Relaxed structures: amorphous Al63Ca17Zr12Si8 oxynitride with 40% N

A learned potential made each cell by melting and quenching, and DFT then relaxed it at 0 K.

A cell of the glass, with its volume free (Al28Ca8N22O33Si3Zr5), relaxed in r2SCAN+rVV10:
99
Lattice="10.5912 0 0 0 10.5912 0 0 0 10.5912" pbc="T T T"
O 3.556 0.551 0.089
N 4.826 8.735 0.084
O 9.518 1.044 0.208
O 1.53 2.628 0.226
N 4.713 3.272 0.433
Al 1.139 7.388 0.444
Ca 8.379 5.363 0.462
Al 6.153 2.227 0.608
O 5.255 5.947 0.686
Al 6.072 7.542 0.823
Al 4.711 10.201 1.045
Al 2.596 1.568 1.081
Al 0.135 1.994 1.137
O 7.728 2.967 1.111
O 10.363 6.483 1.098
O 9.871 9.355 1.207
N 7.707 7.316 1.542
O 5.956 0.794 1.634
Zr 3.528 6.63 1.74
O 1.984 8.181 1.829
O 1.215 0.703 1.872
Al 9.371 7.794 1.873
Al 4.263 3.62 2.215
N 10.22 3.164 2.406
Ca 8.253 0.008 2.609
O 3.394 2.013 2.574
N 5.306 7.43 2.721
Al 8.439 3.304 2.84
N 3.141 4.933 2.814
O 4.346 10.001 2.817
Ca 0.244 5.401 3.141
Al 7.036 6.566 3.094
Zr 0.886 9.49 3.07
Al 4.945 1.238 3.187
O 5.598 2.98 3.229
N 8.128 5.022 3.325
N 10.139 8.027 3.517
Si 5.287 8.857 3.642
Ca 1.248 2.146 3.801
O 6.825 9.43 3.77
O 10.106 0.328 4.119
O 7.971 2.108 4.152
Al 3.234 5.16 4.635
O 1.993 9.69 4.728
O 7.35 6.924 4.814
O 5.162 1.033 4.871
Al 8.315 5.439 5.147
N 2.532 6.761 5.18
Al 9.105 1.338 5.293
O 1.608 4.364 5.292
Al 9.828 8.034 5.304
N 5.04 8.615 5.317
O 4.675 4.481 5.411
Zr 6.116 3.014 5.45
O 9.999 6.167 5.532
O 2.626 1.832 5.642
Al 6.891 8.466 5.589
O 8.499 9.129 5.812
N 0.023 2.048 6.139
Al 1.166 5.973 6.132
Zr 3.28 8.382 6.182
Al 4.094 0.993 6.277
Zr 1.196 0.06 6.412
Al 1.564 3.007 6.428
N 7.531 4.378 6.426
N 0.189 8.757 6.781
N 8.282 0.958 7.03
Ca 5.556 5.84 7.029
N 5.329 2.04 7.207
O 6.972 7.652 7.231
N 2.996 10.374 7.23
Al 9.141 9.858 7.345
Al 9.781 1.922 7.794
N 1.367 6.246 7.911
Al 6.601 0.932 7.99
O 1.823 3.179 8.078
Al 8.24 4.628 8.149
N 4.073 7.753 8.141
Al 0.03 7.495 8.254
O 10.564 0.357 8.422
O 5.842 9.944 8.365
N 9.052 6.342 8.621
Si 7.926 7.62 8.58
O 4.178 4.953 8.668
Al 3.012 6.318 8.792
Ca 3.698 2.547 8.916
N 9.334 3.302 8.941
N 8.715 9.063 8.92
Si 5.338 8.547 9.014
O 6.889 4.682 9.342
Ca 2.717 9.516 9.339
Ca 0.85 4.452 9.54
O 6.577 7.491 9.566
O 6.898 1.583 9.683
O 0.668 8.523 9.728
Al 5.275 4.734 10.034
Al 9.917 9.901 10.031
Al 8.443 2.303 10.146
N 2.477 6.29 10.545

A cell of the glass, with its volume free (Al28Ca7N22O34Si4Zr5), relaxed in r2SCAN+rVV10:
100
Lattice="10.6693 0 0 0 10.6693 0 0 0 10.6693" pbc="T T T"
Al 5.679 1.387 0.035
Al 2.805 5.977 0.037
N 7.92 8.605 0.132
O 4.375 6.847 0.227
Si 2.828 0.407 0.329
O 0.164 3.516 0.377
Al 3.725 3.338 0.521
Ca 10.071 1.553 0.815
Al 3.992 8.409 1.089
Al 7.02 3.492 1.239
Al 6.865 9.951 1.166
O 5.288 3.87 1.317
O 1.538 5.853 1.29
N 0.31 8.518 1.286
O 8.106 4.888 1.54
Al 9.163 8.83 1.539
Ca 6.759 6.756 1.646
O 5.893 0.865 1.773
Al 0.998 4.125 1.753
N 8.5 10.53 2.009
N 2.978 0.455 2.084
N 5.468 8.908 2.08
N 2.807 3.65 2.15
Al 1.263 7.297 2.271
O 2.954 7.855 2.514
O 0.711 1.958 2.71
O 8.612 7.655 2.713
Al 4.684 10.593 2.66
Al 4.47 4.266 2.885
O 10.385 4.361 2.948
Ca 0.859 10.237 2.899
Al 2.522 2.001 2.969
Si 8.778 4.437 2.989
N 7.768 2.913 3.054
Al 8.285 0.963 3.448
N 5.297 5.825 3.404
O 0.577 7.108 3.912
Zr 4.691 7.793 3.944
N 4.872 2.89 4.039
Al 9.373 7.111 4.168
N 8.448 5.47 4.329
O 4.522 10.001 4.33
Si 6.539 2.816 4.395
N 9.776 0.746 4.495
Al 0.344 2.135 4.486
O 6.957 1.209 4.772
N 2.237 1.703 4.835
Al 6.553 5.595 4.789
O 1.236 9.435 5.125
Al 1.584 7.65 5.321
Al 3.789 2.54 5.498
O 10.181 3.296 5.598
N 6.086 7.209 5.582
N 3.375 7.811 5.607
N 9.138 8.195 5.648
N 6.883 3.892 5.693
Zr 3.074 10.36 5.751
Al 8.731 4.369 5.924
Zr 10.179 10.212 6.003
Al 6.272 0.674 6.337
O 4.592 1.133 6.305
Al 7.412 8.151 6.346
O 1.005 6.849 6.743
O 6.79 9.748 6.672
Al 4.69 7.28 6.821
O 3.648 3.503 6.931
O 9.115 5.558 7.133
N 0.409 0.943 7.309
Al 10.52 2.675 7.261
Zr 9.892 7.321 7.511
Ca 2.446 5.227 7.745
O 2.932 10.153 7.658
Ca 5.717 3.742 7.833
O 6.958 1.248 7.857
O 4.887 5.813 7.887
O 9.47 9.567 7.903
O 8.948 3.084 7.977
O 0.95 3.692 8.124
N 7.512 7.816 8.19
Ca 2.496 1.972 8.39
O 4.467 8.142 8.399
Zr 7.569 9.861 8.733
Al 2.832 8.885 8.929
Al 0.082 10.661 8.873
Al 8.067 2.005 8.996
O 0.929 9.084 8.988
Al 5.331 6.812 9.305
Ca 9.917 4.584 9.43
O 9.159 0.696 9.56
N 9.733 6.889 9.614
O 2.037 7.038 9.56
Si 8.072 7.291 9.724
O 3.238 4.481 9.966
O 6.851 6.193 10.062
Al 0.522 7.87 10.229
O 6.285 10.503 10.175
O 1.296 0.743 10.291
N 7.03 2.64 10.322
N 3.882 1.699 10.387
N 3.267 9.517 10.572

A cell of the glass, with its volume free (Al27Ca7N23O33Si4Zr6), relaxed in r2SCAN+rVV10:
100
Lattice="10.7366 0 0 0 10.7366 0 0 0 10.7366" pbc="T T T"
O 7.159 10.119 0.05
Al 3.661 6.293 0.246
Al 6.642 8.368 0.226
N 7.766 6.946 0.281
O 4.625 7.822 0.281
Al 1.438 9.569 0.307
N 3.574 2.303 0.621
Ca 5.872 3.764 0.699
Ca 9.991 7.467 0.731
O 1.083 0.488 0.768
Ca 9.481 0.015 0.895
Al 1.764 2.098 1.07
O 0.719 5.681 1.24
N 8.719 2.257 1.326
Al 4.485 1.196 1.696
O 6.099 1.803 1.743
O 1.414 8.357 1.705
O 4.003 10.199 1.863
Al 7.428 6.442 2.015
N 3.391 6.316 2.106
Ca 10.176 3.887 2.19
N 6.597 8.226 2.299
O 9.095 5.907 2.434
Al 1.616 6.655 2.411
O 9.64 9.014 2.428
Si 7.554 1.77 2.463
Zr 4.558 8.216 2.493
O 7.909 0.22 2.641
N 6.242 5.174 2.562
O 1.203 2.658 2.66
Al 4.542 5.547 3.307
Al 3.131 10.576 3.426
O 4.08 1.32 3.502
Zr 7.948 9.289 3.594
N 1.433 0.058 3.778
Zr 0.497 9.089 3.814
N 7.387 2.576 3.984
Al 6.416 4.118 4.043
O 4.577 3.99 4.129
Al 9.655 6.065 4.084
N 0.708 6.789 4.126
O 3.406 8.994 4.074
Al 1.021 1.77 4.258
N 4.899 6.981 4.46
O 8.183 7.061 4.492
N 10.045 1.54 4.789
Al 3.909 2.528 4.778
O 9.61 4.469 4.806
Al 8.945 2.869 5.101
N 9.619 9.21 5.105
Al 6.534 6.668 5.222
N 7.3 10.57 5.351
Al 6.78 1.573 5.52
N 2.286 2.456 5.531
O 6.709 4.955 5.592
Al 9.314 0.173 5.715
Si 0.967 6.866 5.94
Zr 3.679 8.041 5.946
O 5.155 2.094 6.044
Al 8.808 7.892 6.031
O 10.074 6.734 6.445
N 1.559 8.416 6.44
N 1.941 5.631 6.588
N 7.055 7.878 6.602
N 7.991 2.496 6.708
Al 1.844 3.763 6.695
Al 6.445 9.663 6.73
N 4.562 9.595 6.927
Ca 9.397 4.741 7.284
Ca 3.522 1.031 7.439
O 9.644 0.068 7.484
Ca 6.111 3.778 7.512
O 0.385 3.428 7.615
N 4.424 6.872 7.804
Al 8.387 1.284 8.061
Al 3.043 5.714 8.094
Al 6.284 7.03 8.053
O 7.085 10.674 8.092
O 3.205 3.8 8.164
Zr 0.766 9.694 8.231
O 7.343 5.634 8.34
O 1.406 0.886 8.359
Al 0.533 2.314 8.95
Zr 4.235 8.875 8.976
O 6.281 8.338 9.197
O 9.546 1.984 9.426
O 4.866 0.085 9.504
O 10.042 5.72 9.536
N 2.339 9.234 9.479
Si 6.469 0.298 9.615
N 7.024 1.909 9.597
O 2.267 6.062 9.735
Al 8.284 5.735 9.842
Al 3.154 3.498 10.042
O 10.566 9.281 10.098
O 4.362 4.828 10.313
Al 0.802 5.145 10.288
N 1.254 3.331 10.355
O 8.036 4.145 10.445
Si 8.331 2.566 10.458

A cell of the glass, with its volume free (Al28Ca8N22O33Si3Zr5), relaxed in r2SCAN+rVV10:
99
Lattice="10.6755 0 0 0 10.6755 0 0 0 10.6755" pbc="T T T"
O 8.72 10.176 0.027
Ca 9.657 4.03 0.075
O 0.903 5.67 0.271
Ca 3.999 9.804 0.582
O 5.222 1.558 0.673
Ca 4.162 5.882 0.746
O 2.856 7.727 0.731
O 8.058 2.727 0.844
Ca 8.411 8.119 0.92
O 0.38 2.509 1.011
O 5.87 7.737 1.051
N 0.042 8.161 1.071
Al 0.161 6.463 1.649
Ca 10.565 10.432 1.602
O 9.276 5.692 1.666
O 2.245 9.848 2.123
Al 5.342 1.121 2.335
O 5.335 10.038 2.338
Si 7.655 2.945 2.386
Al 2.235 8.078 2.381
N 6.839 4.464 2.595
Al 0.235 2.645 2.716
O 3.758 5.175 2.752
Al 8.127 5.721 2.982
N 6.802 1.716 3.169
O 9.175 3.029 3.227
N 1.155 6.689 3.199
Zr 5.782 8.332 3.166
N 7.809 7.547 3.253
Al 2.376 0.375 3.363
O 3.865 1.41 3.365
N 0.729 1.106 3.512
Al 5.29 4.668 3.462
Al 2.247 5.261 3.645
O 3.672 7.937 3.603
O 1.201 3.807 3.665
O 9.446 9.743 3.696
Si 8.335 8.722 4.4
Al 10.188 0.393 4.619
Al 7.136 0.783 4.689
N 8.802 5.211 4.699
O 5.722 5.956 4.698
N 6.856 9.573 4.684
O 4.585 3.788 4.774
O 2.689 10.062 4.794
Al 4.285 2.128 4.964
Zr 10.424 6.487 5.001
Al 8.96 3.253 5.126
Al 3.056 8.377 5.258
N 8.755 1.344 5.416
Al 1.481 3.427 5.449
N 2.319 5.15 5.543
Al 7.186 5.345 5.589
O 5.697 1.412 5.774
O 2.661 2.068 5.792
Al 4.239 5.524 5.793
N 9.262 8.107 5.783
O 1.374 7.982 5.94
Al 2.247 0.368 6.195
N 0.42 0.072 6.317
N 10.499 3.146 6.307
O 7.368 3.655 6.354
N 3.843 7.278 6.487
Al 0.053 8.99 6.694
Al 9.893 1.406 6.94
Al 1.918 6.422 6.889
Ca 6.073 9.701 6.924
N 0 6.03 7.025
O 7.182 6.378 6.99
O 3.714 10.39 6.986
Al 6.504 2.184 7.239
O 4.865 4.676 7.188
Al 10.288 4.359 7.681
O 7.167 0.688 7.847
Zr 8.962 7.048 7.871
Al 3.904 7.479 8.345
N 10.205 8.629 8.443
Zr 6.691 4.897 8.48
O 8.817 4.89 8.625
N 2.513 6.104 8.628
Si 3.734 10.095 8.595
O 9.862 1.174 8.671
Al 3.987 4.859 8.689
O 2.62 8.852 8.714
N 5.957 3.004 8.86
O 0.577 3.771 8.998
N 5.06 8.971 8.995
N 5.205 6.153 9.329
Al 9.891 10.224 9.397
N 3.494 0.788 9.471
O 7.723 7.322 9.532
Ca 1.364 1.737 9.826
Al 1.775 4.781 9.751
Al 4.464 2.307 9.914
Al 6.038 7.69 9.919
N 3.309 3.788 10.009
Ca 7.322 1.183 10.088
Zr 1.148 8.113 10.092
O 0.819 10.205 10.202

A cell of the glass, with its volume free (Al28Ca7N22O34Si4Zr5), relaxed in r2SCAN+rVV10:
100
Lattice="10.6591 0 0 0 10.6591 0 0 0 10.6591" pbc="T T T"
Al 3.394 7.673 0.032
Ca 0.228 3.957 0.116
N 1.529 7.805 0.089
Al 3.844 4.92 0.157
O 7.345 10.392 0.224
N 9.79 1.778 0.323
Al 7.223 4.156 0.387
Al 0.314 9.236 0.46
Al 7.982 1.274 0.563
Al 3.39 1.948 0.647
O 5.59 4.876 0.903
O 2.213 5.053 1.088
Al 5.912 6.689 1.089
O 1.694 1.9 1.17
Ca 5.24 9.791 1.158
O 10.171 5.984 1.271
Al 1.282 6.579 1.46
Si 0.215 1.279 1.622
N 4.216 7.194 1.654
N 8.084 4.051 2.003
N 0.205 10.274 1.989
O 7.429 6.737 2.082
O 4.082 2.27 2.233
O 7.841 1.477 2.338
Al 8.785 5.647 2.373
N 10.436 2.365 2.929
Si 8.735 2.78 2.859
O 3.483 10.206 2.96
N 1.52 7.276 3.139
Ca 2.106 3.315 3.171
Ca 5.702 3.788 3.155
N 6.549 9.714 3.288
Al 4.059 1.083 3.569
Zr 3.679 6.587 3.575
Zr 7.323 7.998 3.733
O 9.445 8.217 3.686
Al 10.303 9.791 3.688
Al 2.324 9.112 3.768
O 3.726 4.637 3.899
O 9.214 5.613 4.098
O 5.644 6.812 4.184
Zr 7.199 0.643 4.296
Al 10.639 6.946 4.268
O 5.493 1.771 4.404
O 9.269 0.281 4.516
N 8.403 2.796 4.552
O 2.888 1.71 4.716
Al 9.995 1.872 4.757
O 3.358 8.17 4.907
N 1.035 9.779 4.913
Al 8.232 4.447 5.258
O 6.491 4.68 5.349
O 7.315 7.685 5.805
Al 5.989 6.291 5.934
O 0.476 2.32 5.952
N 0.358 6.832 5.98
O 7.071 10.609 6.212
Zr 1.961 0.849 6.255
Ca 4.738 3.139 6.252
Al 1.127 8.509 6.363
O 4.281 6.26 6.479
Al 3.668 8.144 6.659
O 8.701 4.706 6.943
Al 6.775 8.981 6.893
N 2.659 9.704 7.062
Ca 0.339 4.419 7.16
Ca 9.104 7.078 7.221
N 5.159 8.622 7.613
N 3.33 1.66 7.711
O 2.646 4.245 7.654
O 6.584 6.228 7.742
O 2.339 7.242 7.751
Al 7.639 0.414 7.894
Al 3.355 5.81 7.914
O 0.158 8.632 7.889
O 6.055 3.542 8.221
Al 7.394 4.71 8.238
N 7.964 9.203 8.246
N 9.322 0.876 8.334
O 6.016 0.866 8.4
Zr 4.126 10.385 8.508
Si 2.602 2.877 8.657
Al 9.722 9.695 8.745
Al 5.583 7.246 8.873
N 0.938 2.631 8.98
Al 1.048 7.466 8.964
O 0.038 6.005 9.078
Si 10.502 1.389 9.423
Al 5.461 2.269 9.408
N 4.049 6.265 9.547
O 0.492 10.497 9.776
N 8.208 5.115 9.87
N 3.662 3.267 10.002
Al 7.698 8.883 10.095
O 3.791 9.216 10.063
Al 9.4 6.482 10.274
N 9.483 8.371 10.318
O 4.484 0.922 10.409
N 6.346 7.777 10.409
O 6.827 2.497 10.601

A cell of the glass, with its volume free (Al28Ca8N22O33Si3Zr5), relaxed in r2SCAN+rVV10:
99
Lattice="10.6443 0 0 0 10.6443 0 0 0 10.6443" pbc="T T T"
O 9.118 7.251 0.124
O 0.889 1.006 0.191
Al 5.573 4.72 0.212
Ca 5.417 8.212 0.229
O 0.66 8.87 0.184
O 8.975 10.297 0.273
N 6.571 6.246 0.659
Al 2.613 1.055 0.941
Al 2.465 4.125 0.922
Al 1.582 7.437 0.86
Al 0.077 10.286 1.059
O 4.124 0.031 1.246
Ca 10.391 2.643 1.379
Al 7.261 2.685 1.412
N 3.303 7.803 1.447
O 6.977 0.974 1.454
N 5.954 3.864 1.819
O 2.574 2.548 1.869
Al 9.309 7.029 1.943
N 0.406 6.629 1.992
O 6.389 9.294 2.041
Al 8.173 10.207 1.982
O 1.769 10.406 2.015
Al 5.603 0.214 2.157
Al 3.205 9.427 2.274
O 9.931 0.535 2.411
Al 6.576 5.566 2.402
O 2.758 5.077 2.456
O 9.076 8.676 2.505
Al 3.693 6.596 2.796
O 8.128 2.709 3.088
N 8.335 5.767 3.065
Ca 4.156 3.4 3.445
N 5.341 6.307 3.526
Al 9.017 4.137 3.577
O 5.514 1.228 3.689
N 0.203 3.803 3.68
Zr 0.977 5.877 3.669
Ca 1.048 1.118 3.8
O 7.862 10.504 3.845
N 3.743 9.612 4.01
O 2.555 7.105 4.102
Al 7.314 1.47 4.192
Ca 5.947 8.604 4.344
Zr 9.48 9.189 4.506
Al 4.368 0.423 4.893
Al 8.426 6.374 4.936
N 10.2 7.072 4.893
Al 2.371 8.699 4.901
N 0.801 9.734 4.939
O 3.103 1.655 5.072
Al 5.287 5.847 5.318
O 7.846 8.002 5.339
Si 0.111 3.796 5.449
O 9.12 4.342 5.388
O 4.044 4.577 5.497
O 6.964 5.298 5.776
N 7.464 2.027 5.924
N 0.266 2.224 6.076
O 5.483 10.457 6.149
N 0.985 5.104 6.195
O 4.987 7.361 6.164
O 9.285 10.406 6.343
Al 7.74 3.804 6.43
Al 2.101 1.837 6.497
Al 0.539 6.984 6.485
N 2.104 8.123 6.646
Al 2.728 4.662 6.673
Al 9.256 1.58 6.938
Al 6.404 1.028 7.098
Zr 0.57 9.743 7.055
Al 3.693 7.469 7.303
Ca 7.885 8.81 7.493
N 1.986 0.44 7.71
N 2.45 3.187 7.732
O 3.39 5.785 7.833
O 4.979 1.667 7.857
N 8.737 3.275 7.882
N 10.213 7.937 7.865
O 7.372 0.37 8.448
O 9.997 0.948 8.568
Ca 3.949 10.408 8.558
Ca 0.082 4.886 8.838
Zr 4.222 3.148 8.927
Zr 1.197 1.862 9.039
O 3.944 7.958 9.026
O 7.05 7.678 9.151
Si 7.886 3.668 9.301
N 6.184 3.825 9.335
O 8.464 5.257 9.493
Al 3.091 6.305 9.524
Al 10.578 7.748 9.647
Al 8.551 0.884 9.719
N 1.341 6.544 9.887
O 3.224 1.627 9.963
Si 7.723 6.601 10.122
N 3.768 4.796 10.431
O 1.082 3.616 10.459
N 8.443 2.632 10.585
